Relaxed structures from a DFT study of interstitial Co in Si (Fd-3m)

They can include metastable forms and reference structures, such as a clean host or a free molecule. Learned potentials proposed many of the starting structures, and made any amorphous part.

A periodic cell (CoSi256, charge +1, net moment 2 μB), relaxed in DD-r2SCAN (8.5% exact exchange):
257
Lattice="-10.8755 10.8755 10.8755 10.8755 -10.8755 10.8755 10.8755 10.8755 -10.8755" pbc="T T T"
Si 9.515 9.516 -9.516
Si 10.873 8.159 -8.154
Si 8.156 10.876 -8.157
Si 9.515 6.797 -6.797
Si 14.952 6.796 -6.795
Si 6.798 9.516 -6.797
Si 5.439 5.436 -5.436
Si 10.875 5.438 -5.437
Si 8.156 8.156 -5.437
Si 5.44 10.876 -5.437
Si 4.077 4.078 -4.078
Si 9.515 4.079 -4.078
Si 14.953 4.078 -4.078
Si 6.797 6.798 -4.078
Si 12.234 6.798 -4.078
Si 4.08 9.518 -4.078
Si 9.515 9.516 -4.078
Si 6.799 12.235 -4.078
Si 4.08 14.952 -4.078
Si 5.437 2.719 -2.719
Si 10.875 2.719 -2.72
Si 16.312 2.719 -2.719
Si 2.718 5.437 -2.717
Si 8.156 5.438 -2.719
Si 13.592 5.436 -2.72
Si 5.438 8.157 -2.717
Si 10.875 8.156 -2.719
Si 2.718 10.867 -2.71
Si 8.157 10.876 -2.719
Si 5.44 13.594 -2.719
Si 2.728 16.323 -2.725
Si 4.078 1.36 -1.359
Si 14.953 1.359 -1.359
Si 6.796 4.078 -1.36
Si 12.233 4.077 -1.36
Si 4.079 6.796 -1.361
Si 9.515 6.797 -1.359
Si 14.948 6.792 -1.356
Si 1.365 9.509 -1.352
Si 6.797 9.517 -1.36
Si 4.08 12.235 -1.361
Si 1.39 14.985 -1.328
Si -0.001 0 0.001
Si 5.437 -0.001 -0.001
Si 10.874 0.001 -0.002
Si 16.314 0.002 -0.002
Si 2.716 2.717 -0.001
Si 8.157 2.718 -0.002
Si 13.593 2.72 -0.001
Si 0.001 5.437 0
Si 5.438 5.437 -0.001
Si 10.876 5.438 -0.001
Si 2.724 8.151 0.006
Si 8.157 8.159 -0.002
Si 0.008 10.867 0
Si 5.438 10.874 0
Si 2.728 13.588 0.01
Si -0.007 16.323 0.01
Si 4.076 -1.358 1.359
Si 9.516 -1.358 1.357
Si 1.358 1.36 1.36
Si 6.798 1.36 1.357
Si 12.233 1.359 1.357
Si 17.672 1.359 1.36
Si -1.36 4.078 1.359
Si 4.073 4.081 1.355
Si 9.515 4.077 1.357
Si 14.954 4.077 1.359
Si 1.357 6.796 1.361
Si 6.793 6.802 1.355
Si 12.233 6.798 1.359
Si -1.361 9.518 1.362
Si 4.079 9.518 1.361
Si 9.515 9.516 1.36
Si 1.357 12.235 1.362
Si 6.797 12.235 1.359
Si -1.36 14.952 1.362
Si 4.082 14.957 1.365
Si 1.362 17.678 1.365
Si 16.314 -2.718 2.72
Si 2.717 -0.001 2.719
Si 8.147 -0.009 2.719
Si 13.603 0.007 2.709
Si -0.001 2.719 2.719
Si 5.427 2.713 2.709
Si 10.884 2.728 2.719
Si 16.313 2.72 2.719
Si -2.718 5.436 2.721
Si 2.716 5.437 2.72
Si 8.162 5.448 2.709
Si 13.6 5.444 2.713
Si 0 8.157 2.72
Si 5.438 8.158 2.72
Si 10.876 8.158 2.719
Si -2.719 10.876 2.722
Si 2.718 10.874 2.72
Si 8.156 10.876 2.719
Si -0.002 13.594 2.722
Si 5.439 13.593 2.721
Si -2.721 16.313 2.72
Si 2.717 16.312 2.721
Si 12.265 -1.39 4.047
Si 6.765 4.11 4.047
Si 9.516 -4.081 4.08
Si 1.358 -1.358 4.08
Si 6.79 -1.366 4.072
Si -1.36 1.36 4.078
Si 4.075 1.36 4.08
Si 9.515 1.36 4.064
Si 14.956 1.359 4.08
Si -4.078 4.077 4.08
Si 1.357 4.078 4.079
Si 12.241 4.085 4.072
Si -1.36 6.798 4.079
Si 4.073 6.802 4.076
Si 9.515 6.8 4.08
Si -4.079 9.516 4.08
Si 1.358 9.517 4.08
Si 6.796 9.517 4.079
Si -1.36 12.235 4.081
Si 4.077 12.235 4.079
Si -4.078 14.953 4.08
Si 1.359 14.954 4.08
Si 5.437 -5.439 5.437
Si 10.874 -5.44 5.439
Si 2.717 -2.719 5.437
Si 8.147 -2.719 5.429
Si 13.603 -2.729 5.444
Si -0.002 0 5.438
Si 5.437 -0.009 5.429
Si 10.91 -0.035 5.403
Si -2.718 2.719 5.438
Si 2.715 2.718 5.439
Si 13.593 2.728 5.429
Si 8.121 2.754 5.403
Si -5.438 5.438 5.437
Si -0.001 5.438 5.438
Si 5.427 5.448 5.444
Si 10.883 5.438 5.429
Si -2.72 8.156 5.438
Si 2.716 8.159 5.44
Si 8.157 8.159 5.439
Si -5.439 10.876 5.438
Si -0.001 10.876 5.439
Si 5.437 10.876 5.438
Si -2.72 13.594 5.439
Si 2.718 13.594 5.438
Si 6.798 -4.081 6.798
Si 12.233 -4.081 6.797
Si 4.075 -1.358 6.798
Si 9.515 -1.374 6.798
Si 1.356 1.36 6.798
Si 6.781 1.36 6.798
Co 9.515 1.36 6.797
Si 12.249 1.36 6.797
Si -1.36 4.079 6.798
Si 4.075 4.077 6.797
Si 9.515 4.093 6.797
Si -4.079 6.797 6.798
Si 1.358 6.797 6.797
Si 6.798 6.8 6.797
Si 12.233 6.8 6.798
Si -6.798 9.516 6.798
Si -1.36 9.516 6.797
Si 4.078 9.516 6.797
Si 9.515 9.519 6.797
Si -4.08 12.235 6.797
Si 1.359 12.235 6.797
Si 6.796 12.235 6.797
Si 10.875 -8.158 8.157
Si 8.157 -5.44 8.156
Si 5.427 -2.729 8.151
Si 10.884 -2.719 8.166
Si 2.715 0.001 8.156
Si 8.121 -0.035 8.192
Si -0.002 2.719 8.157
Si 5.437 2.728 8.166
Si 10.91 2.754 8.192
Si -2.72 5.438 8.157
Si 2.717 5.438 8.158
Si 8.147 5.438 8.166
Si -5.437 8.158 8.155
Si -0.001 8.156 8.157
Si 5.437 8.158 8.158
Si 10.874 8.159 8.156
Si -8.157 10.876 8.157
Si -2.72 10.876 8.156
Si 2.718 10.876 8.157
Si 8.156 10.877 8.157
Si 9.515 -9.516 9.517
Si 6.796 -6.798 9.516
Si 12.233 -6.798 9.515
Si 9.515 -4.081 9.515
Si 1.357 -1.359 9.516
Si 6.765 -1.391 9.548
Si -1.36 1.36 9.517
Si 4.075 1.359 9.515
Si 9.515 1.36 9.531
Si -4.078 4.078 9.516
Si 1.358 4.077 9.515
Si 6.789 4.085 9.523
Si -6.793 6.802 9.519
Si -1.36 6.798 9.516
Si 4.076 6.798 9.515
Si 9.516 6.8 9.515
Si -9.517 9.517 9.516
Si -4.078 9.517 9.515
Si 1.359 9.516 9.515
Si 6.797 9.517 9.515
Si -1.36 12.235 9.514
Si 8.156 -8.157 10.876
Si 5.438 -5.439 10.875
Si 2.716 -2.718 10.875
Si 8.162 -2.729 10.886
Si -0.001 0 10.876
Si 5.427 0.007 10.886
Si -2.72 2.719 10.876
Si 2.717 2.72 10.876
Si 8.147 2.728 10.876
Si -5.437 5.437 10.875
Si -0.002 5.436 10.874
Si 5.431 5.444 10.882
Si -8.158 8.158 10.875
Si -2.721 8.157 10.875
Si 2.717 8.158 10.874
Si 8.155 8.158 10.876
Si 6.793 -4.083 12.24
Si 4.073 -1.362 12.24
Si 1.358 1.359 12.235
Si 6.798 1.359 12.238
Si -1.36 4.078 12.236
Si 4.076 4.077 12.236
Si -4.078 6.796 12.234
Si 1.362 6.792 12.23
Si 6.798 6.798 12.236
Si 4.082 9.513 12.23
Si 5.438 -2.718 13.596
Si 2.716 0.002 13.597
Si -0.001 2.719 13.594
Si 5.437 2.72 13.596
Si -2.721 5.437 13.595
Si 2.717 5.436 13.596
Si -0.007 8.147 13.585
Si -5.445 8.151 13.589
Si 4.079 -4.077 14.956
Si 1.358 -1.358 14.955
Si -1.36 1.36 14.954
Si 4.078 1.359 14.954
Si -4.078 4.077 14.955
Si 1.359 4.077 14.954
Si 4.082 6.792 14.951
Si 2.718 -2.718 16.312
Si -0.001 0.001 16.314
Si -2.72 2.718 16.314
Si 2.718 2.719 16.314
Si 1.359 1.36 17.673
Si -1.36 4.076 17.673

A periodic cell (CoSi256, net moment 1 μB), relaxed in DD-r2SCAN (8.5% exact exchange):
257
Lattice="-10.8755 10.8755 10.8755 10.8755 -10.8755 10.8755 10.8755 10.8755 -10.8755" pbc="T T T"
Si 10.878 8.157 -8.158
Si 8.162 10.877 -8.162
Si 6.81 9.504 -6.811
Si 5.463 10.876 -5.463
Si 5.428 5.447 -5.428
Si 8.168 8.154 -5.443
Si 14.953 4.079 -4.077
Si 6.816 6.798 -4.077
Si 12.235 6.796 -4.079
Si 9.515 9.517 -4.075
Si 4.098 9.577 -4.098
Si 6.801 12.235 -4.082
Si 4.077 14.954 -4.077
Co 3.399 7.476 -3.399
Si 10.878 2.717 -2.718
Si 16.312 2.718 -2.719
Si 2.698 5.377 -2.699
Si 8.168 5.432 -2.722
Si 13.594 5.438 -2.719
Si 5.498 8.177 -2.699
Si 10.876 8.156 -2.72
Si 2.72 10.895 -2.72
Si 8.156 10.88 -2.715
Si 5.438 13.594 -2.722
Si 2.717 16.314 -2.718
Si 4.075 1.36 -1.358
Si 14.952 1.36 -1.359
Si 6.81 4.065 -1.371
Si 12.233 4.081 -1.359
Si 9.515 6.8 -1.358
Si 1.368 9.507 -1.368
Si 4.075 12.247 -1.354
Si 1.356 14.958 -1.356
Si 1.333 4.077 -1.334
Si 4.098 6.777 -1.298
Si 6.797 9.542 -1.333
Si 5.435 0.001 0.001
Si 16.31 0.001 0.001
Si 2.715 2.718 0.005
Si 8.161 2.713 0.002
Si 13.593 2.722 -0.002
Si -0.014 5.449 0.014
Si 5.463 5.412 0.001
Si 10.874 5.44 0.001
Si 2.719 8.156 0.02
Si 8.156 8.16 0.005
Si 0.005 10.87 -0.005
Si 5.426 10.889 0.014
Si 2.716 13.602 0.005
Si -0.003 16.316 0.003
Si 4.077 -1.36 1.361
Si 14.95 -1.358 1.36
Si 1.359 1.355 1.362
Si 6.796 1.359 1.36
Si 12.234 1.362 1.356
Si 17.671 1.36 1.359
Si -1.365 4.077 1.365
Si 4.081 4.074 1.36
Si 9.516 4.079 1.36
Si 14.954 4.08 1.357
Si 1.353 6.8 1.371
Si 6.801 6.794 1.36
Si 12.235 6.798 1.361
Si -1.358 9.516 1.358
Si 4.075 9.522 1.371
Si 9.519 9.516 1.362
Si 1.359 12.233 1.358
Si 6.798 12.24 1.365
Si -1.361 14.954 1.361
Si 4.079 14.957 1.362
Si 1.361 17.674 1.359
Si -1.357 20.391 1.356
Si 5.437 -2.72 2.718
Si 10.871 -2.716 2.719
Si 2.718 -0.002 2.722
Si 8.156 -0.001 2.718
Si 13.59 0.004 2.719
Si 0 2.718 2.719
Si 5.437 2.717 2.723
Si 10.876 2.719 2.718
Si 16.313 2.723 2.717
Si -2.723 5.439 2.722
Si 2.721 5.437 2.718
Si 8.158 5.438 2.723
Si 13.595 5.438 2.718
Si -0.005 8.159 2.727
Si 5.438 8.154 2.718
Si 10.877 8.157 2.722
Si -2.718 10.876 2.718
Si 2.716 10.88 2.727
Si 8.157 10.875 2.719
Si -0.001 13.593 2.718
Si 5.436 13.598 2.722
Si -2.721 16.313 2.721
Si 2.719 16.315 2.72
Si 4.078 -4.077 4.079
Si 1.358 -1.36 4.081
Si 6.798 -1.362 4.078
Si 12.209 -1.334 4.078
Si -1.36 1.36 4.079
Si 4.078 1.357 4.081
Si 9.51 1.365 4.077
Si 14.957 1.36 4.074
Si -4.081 4.08 4.081
Si 1.361 4.077 4.077
Si 6.795 4.08 4.08
Si 12.237 4.077 4.078
Si -1.362 6.796 4.082
Si 4.077 6.798 4.079
Si 9.518 6.797 4.08
Si -4.076 9.513 4.076
Si 1.356 9.519 4.083
Si 6.798 9.514 4.077
Si -1.362 12.236 4.078
Si 4.078 12.237 4.082
Si -4.084 14.959 4.084
Si 1.362 14.951 4.076
Si -1.353 17.67 4.074
Si 5.436 -5.436 5.44
Si 2.718 -2.719 5.439
Si 8.157 -2.722 5.437
Si 13.574 -2.699 5.377
Si -0.002 0.001 5.44
Si 5.438 -0.003 5.438
Si 10.861 0.014 5.45
Si -2.717 2.723 5.438
Si 2.719 2.718 5.438
Si 8.153 2.722 5.439
Si 13.597 2.718 5.437
Si -5.44 5.439 5.44
Si 0.002 5.438 5.437
Si 5.436 5.439 5.439
Si 10.878 5.437 5.438
Si -2.72 8.156 5.44
Si 2.717 8.158 5.438
Si 8.157 8.156 5.438
Si -5.435 10.871 5.435
Si -0.003 10.878 5.441
Si 5.437 10.873 5.437
Si -2.721 13.596 5.438
Si 2.719 13.595 5.44
Si 8.152 13.592 5.438
Si 0.004 16.31 5.435
Si 6.796 -4.077 6.798
Si 12.174 -4.098 6.777
Si 4.078 -1.36 6.797
Si 9.504 -1.354 6.8
Si 1.359 1.36 6.798
Si 6.793 1.361 6.797
Si 12.229 1.371 6.8
Si -1.357 4.08 6.797
Si 4.076 4.079 6.797
Si 9.514 4.082 6.797
Si -4.08 6.797 6.799
Si 1.36 6.797 6.797
Si 6.796 6.798 6.797
Si 12.235 6.797 6.797
Si -6.797 9.516 6.796
Si -1.359 9.514 6.798
Si 4.078 9.515 6.797
Si 9.515 9.516 6.798
Si -4.074 12.227 6.795
Si 1.361 12.234 6.798
Si 6.795 12.232 6.797
Si -6.799 14.934 6.799
Si -1.353 14.949 6.795
Si 10.87 -8.157 8.16
Si 8.157 -5.439 8.154
Si 5.437 -2.718 8.158
Si 10.855 -2.72 8.156
Si 2.718 -0.001 8.156
Si 8.149 0.004 8.16
Si 0.001 2.722 8.157
Si 5.435 2.719 8.156
Si 10.871 2.726 8.16
Si -2.718 5.438 8.156
Si 2.718 5.438 8.157
Si 8.155 5.44 8.156
Si -5.439 8.157 8.157
Si 0 8.155 8.157
Si 5.436 8.157 8.157
Si 10.876 8.156 8.156
Si -8.156 10.875 8.156
Si -2.718 10.872 8.158
Si 2.72 10.875 8.157
Si 8.153 10.873 8.157
Si -5.433 13.582 8.154
Si 6.798 -6.798 9.514
Si 4.078 -4.078 9.515
Si 9.504 -4.076 9.522
Si 1.36 -1.361 9.515
Si 6.792 -1.356 9.519
Si -1.356 1.362 9.516
Si 4.077 1.359 9.514
Si 9.517 1.358 9.516
Si -4.078 4.077 9.514
Si 1.359 4.081 9.517
Si 6.799 4.076 9.513
Si -6.798 6.797 9.515
Si -1.361 6.798 9.516
Si 4.079 6.796 9.516
Si 9.516 6.798 9.514
Si -9.515 9.515 9.515
Si -4.082 9.517 9.516
Si 1.361 9.514 9.515
Si 6.794 9.516 9.517
Si -1.357 12.232 9.515
Si 9.513 12.231 9.516
Si 8.156 -8.158 10.875
Si 5.438 -5.438 10.873
Si 2.718 -2.72 10.875
Si 8.149 -2.716 10.88
Si 0.001 -0.002 10.874
Si 5.434 0.002 10.878
Si -2.719 2.719 10.875
Si 2.718 2.717 10.872
Si 8.158 2.717 10.876
Si -5.438 5.437 10.873
Si -0.001 5.44 10.877
Si 5.44 5.435 10.871
Si -8.156 8.156 10.875
Si -2.722 8.157 10.874
Si 2.719 8.156 10.875
Si 8.158 8.157 10.872
Si -10.874 10.874 10.874
Si 0.001 10.873 10.874
Si 6.793 -4.079 12.237
Si 4.077 -1.361 12.234
Si 1.36 1.356 12.232
Si 6.797 1.361 12.237
Si -1.361 4.079 12.235
Si 4.08 4.074 12.228
Si -4.081 6.797 12.232
Si 1.358 6.8 12.236
Si 6.801 6.794 12.228
Si -1.362 9.516 12.231
Si 5.435 -2.72 13.595
Si 2.718 -0.004 13.593
Si -0.002 2.713 13.589
Si 5.437 2.72 13.596
Si -2.723 5.438 13.592
Si 2.721 5.432 13.583
Si 5.443 8.154 13.583
Si 4.08 1.352 14.95
Si 1.37 4.065 14.941
Si -1.36 6.794 14.95
Si 4.077 6.798 14.934
Si 4.076 -4.078 14.955
Si 1.359 -1.359 14.957
Si -1.361 1.359 14.955
Si -4.08 4.08 14.956
Si 2.718 -2.719 16.314
Si -0.002 0.001 16.316
Si 2.721 2.707 16.308
Si -0.001 5.412 16.288
Si 1.358 1.36 17.676
Si -1.36 4.074 17.67

A periodic cell (CoSi256, charge +1, net moment 2 μB), relaxed in r2SCAN:
257
Lattice="-10.8885 10.8885 10.8885 10.8885 -10.8885 10.8885 10.8885 10.8885 -10.8885" pbc="T T T"
Si 9.527 9.527 -9.528
Si 10.886 8.168 -8.164
Si 8.166 10.889 -8.166
Si 9.527 6.805 -6.805
Si 14.969 6.804 -6.804
Si 6.806 9.528 -6.805
Si 5.445 5.443 -5.442
Si 10.888 5.445 -5.444
Si 8.166 8.166 -5.444
Si 5.446 10.89 -5.443
Si 4.082 4.083 -4.083
Si 9.527 4.084 -4.083
Si 14.971 4.083 -4.083
Si 6.804 6.806 -4.083
Si 12.249 6.806 -4.083
Si 4.084 9.529 -4.083
Si 9.527 9.527 -4.083
Si 6.807 12.25 -4.083
Si 4.084 14.97 -4.082
Si 5.443 2.722 -2.722
Si 10.888 2.722 -2.723
Si 16.332 2.722 -2.722
Si 2.721 5.444 -2.72
Si 8.166 5.445 -2.722
Si 13.608 5.443 -2.723
Si 5.444 8.167 -2.72
Si 10.888 8.166 -2.722
Si 2.72 10.88 -2.713
Si 8.167 10.889 -2.722
Si 5.446 13.61 -2.723
Si 2.73 16.342 -2.728
Si 4.083 1.361 -1.361
Si 9.527 1.361 -1.363
Si 14.97 1.361 -1.361
Si 6.805 4.083 -1.362
Si 12.248 4.082 -1.362
Si 4.084 6.804 -1.362
Si 9.526 6.805 -1.361
Si 14.966 6.801 -1.358
Si 1.368 9.52 -1.353
Si 6.805 9.528 -1.362
Si 4.084 12.25 -1.363
Si 1.389 15.001 -1.332
Si -0.001 0 0.001
Si 5.444 -0.001 0
Si 10.887 0.001 -0.002
Si 16.334 0.002 -0.001
Si 2.72 2.721 -0.001
Si 8.167 2.721 -0.002
Si 13.609 2.724 0
Si 0.001 5.444 0
Si 5.445 5.443 -0.001
Si 10.889 5.444 0
Si 2.728 8.16 0.007
Si 8.167 8.168 -0.001
Si 0.008 10.88 -0.001
Si 5.444 10.887 0
Si 2.73 13.604 0.009
Si -0.007 16.342 0.009
Si 4.081 -1.36 1.36
Si 9.527 -1.359 1.359
Si 1.36 1.361 1.362
Si 6.806 1.362 1.359
Si 12.247 1.361 1.359
Si 17.693 1.361 1.362
Si -1.362 4.083 1.361
Si 4.078 4.086 1.357
Si 9.526 4.081 1.359
Si 14.972 4.082 1.36
Si 1.359 6.804 1.363
Si 6.802 6.81 1.357
Si 12.247 6.807 1.36
Si -1.362 9.529 1.363
Si 4.084 9.529 1.363
Si 9.526 9.527 1.362
Si 6.804 12.25 1.361
Si 1.358 12.25 1.363
Si -1.361 14.97 1.363
Si 4.087 14.975 1.366
Si 1.363 17.698 1.366
Si 16.333 -2.721 2.724
Si 2.721 -0.001 2.723
Si 8.157 -0.009 2.724
Si 13.619 0.006 2.713
Si -0.001 2.722 2.722
Si 5.434 2.716 2.713
Si 10.896 2.731 2.724
Si 16.333 2.724 2.723
Si -2.721 5.443 2.724
Si 2.72 5.443 2.724
Si 8.172 5.453 2.713
Si 13.617 5.451 2.716
Si 0.001 8.167 2.723
Si 5.445 8.168 2.724
Si 10.889 8.167 2.723
Si -2.722 10.89 2.725
Si 2.721 10.887 2.723
Si 8.166 10.889 2.722
Si -0.002 13.61 2.725
Si 5.445 13.609 2.724
Si -2.724 16.332 2.723
Si 2.72 16.332 2.724
Si 9.527 -4.085 4.085
Si 1.359 -1.36 4.084
Si 6.797 -1.369 4.076
Si 12.278 -1.39 4.054
Si -1.362 1.361 4.083
Si 4.08 1.362 4.085
Si 9.527 1.361 4.072
Si 14.973 1.361 4.085
Si -4.083 4.082 4.084
Si 1.359 4.083 4.084
Si 6.775 4.112 4.054
Si 12.257 4.091 4.076
Si -1.362 6.806 4.083
Si 4.078 6.81 4.081
Si 9.526 6.807 4.085
Si -4.084 9.528 4.085
Si 1.359 9.528 4.084
Si 6.805 9.529 4.084
Si -1.362 12.25 4.086
Si 4.082 12.25 4.083
Si -4.083 14.971 4.084
Si 1.36 14.971 4.085
Si 5.444 -5.445 5.443
Si 10.887 -5.447 5.446
Si 2.721 -2.722 5.443
Si 8.157 -2.721 5.436
Si -0.002 0 5.445
Si 5.445 -0.009 5.436
Si 10.92 -0.032 5.412
Si -2.722 2.722 5.445
Si 2.719 2.721 5.446
Si 13.608 2.731 5.436
Si 8.133 2.755 5.412
Si -5.444 5.444 5.443
Si -0.001 5.445 5.445
Si 10.897 5.443 5.436
Si -2.723 8.166 5.445
Si 2.72 8.168 5.446
Si 8.167 8.169 5.446
Si -5.445 10.889 5.445
Si -0.001 10.889 5.446
Si 5.443 10.889 5.445
Si -2.723 13.611 5.446
Si 2.722 13.611 5.445
Si 13.619 -2.731 5.451
Si 5.434 5.453 5.451
Si 9.527 -6.808 6.806
Si 6.806 -4.085 6.806
Si 12.247 -4.085 6.805
Si 4.08 -1.359 6.806
Si 9.527 -1.372 6.806
Si 1.358 1.361 6.806
Si 6.793 1.361 6.806
Co 9.527 1.361 6.806
Si 12.26 1.361 6.806
Si -1.362 4.084 6.806
Si 4.08 4.082 6.805
Si 9.527 4.094 6.806
Si -4.084 6.805 6.806
Si 1.36 6.805 6.805
Si 6.806 6.807 6.805
Si 12.247 6.807 6.806
Si -6.807 9.527 6.806
Si -1.362 9.527 6.806
Si 4.083 9.527 6.805
Si 9.527 9.53 6.806
Si -4.085 12.25 6.806
Si 1.361 12.25 6.806
Si 6.804 12.25 6.806
Si 10.888 -8.167 8.167
Si 8.167 -5.447 8.166
Si 5.434 -2.731 8.16
Si 10.896 -2.72 8.176
Si 2.719 0.001 8.166
Si 8.133 -0.032 8.199
Si -0.002 2.722 8.167
Si 5.445 2.731 8.175
Si 10.92 2.755 8.199
Si -2.723 5.445 8.167
Si 2.721 5.444 8.168
Si 8.157 5.443 8.175
Si -5.443 8.168 8.165
Si -0.001 8.166 8.167
Si 5.444 8.167 8.168
Si 10.887 8.169 8.166
Si -8.167 10.889 8.167
Si -2.723 10.889 8.165
Si 2.722 10.889 8.167
Si 8.166 10.89 8.167
Si 9.527 -9.527 9.528
Si 6.805 -6.806 9.527
Si 12.248 -6.806 9.527
Si 9.526 -4.085 9.526
Si 1.359 -1.361 9.527
Si -1.362 1.361 9.528
Si 4.08 1.361 9.526
Si 9.527 1.361 9.539
Si -4.083 4.083 9.527
Si 1.359 4.082 9.527
Si 6.797 4.091 9.536
Si -6.802 6.81 9.531
Si -1.362 6.806 9.528
Si 4.081 6.807 9.526
Si 9.527 6.807 9.526
Si -9.529 9.528 9.527
Si -4.083 9.528 9.527
Si 1.36 9.528 9.527
Si 6.805 9.528 9.527
Si 6.775 -1.39 9.557
Si 8.166 -8.166 10.889
Si 5.445 -5.446 10.888
Si 2.72 -2.721 10.888
Si 8.172 -2.731 10.898
Si -0.001 0 10.889
Si 5.434 0.006 10.898
Si -2.723 2.722 10.889
Si 2.721 2.724 10.888
Si 8.157 2.731 10.887
Si -5.444 5.443 10.888
Si -0.002 5.443 10.887
Si 5.437 5.451 10.896
Si -8.168 8.168 10.888
Si -2.724 8.167 10.888
Si 2.72 8.168 10.887
Si 8.164 8.167 10.888
Si 1.36 1.361 12.249
Si -4.083 6.804 12.248
Si 1.363 6.801 12.245
Si 4.087 9.525 12.245
Si 6.802 -4.088 12.254
Si 4.078 -1.364 12.254
Si 6.806 1.361 12.252
Si -1.362 4.083 12.25
Si 4.081 4.082 12.251
Si 6.806 6.807 12.251
Si 5.445 -2.721 13.612
Si 2.72 0.002 13.612
Si -0.001 2.722 13.611
Si 5.444 2.724 13.612
Si -2.724 5.444 13.611
Si 2.72 5.443 13.612
Si -5.452 8.16 13.604
Si -0.007 8.157 13.602
Si 4.084 -4.082 14.973
Si 1.359 -1.36 14.973
Si -1.362 1.361 14.971
Si 4.083 1.361 14.972
Si -4.083 4.082 14.973
Si 1.36 4.082 14.972
Si 4.087 6.801 14.969
Si 2.721 -2.721 16.332
Si -0.001 0.001 16.333
Si -2.723 2.721 16.333
Si 2.722 2.722 16.333
Si 1.361 1.361 17.694
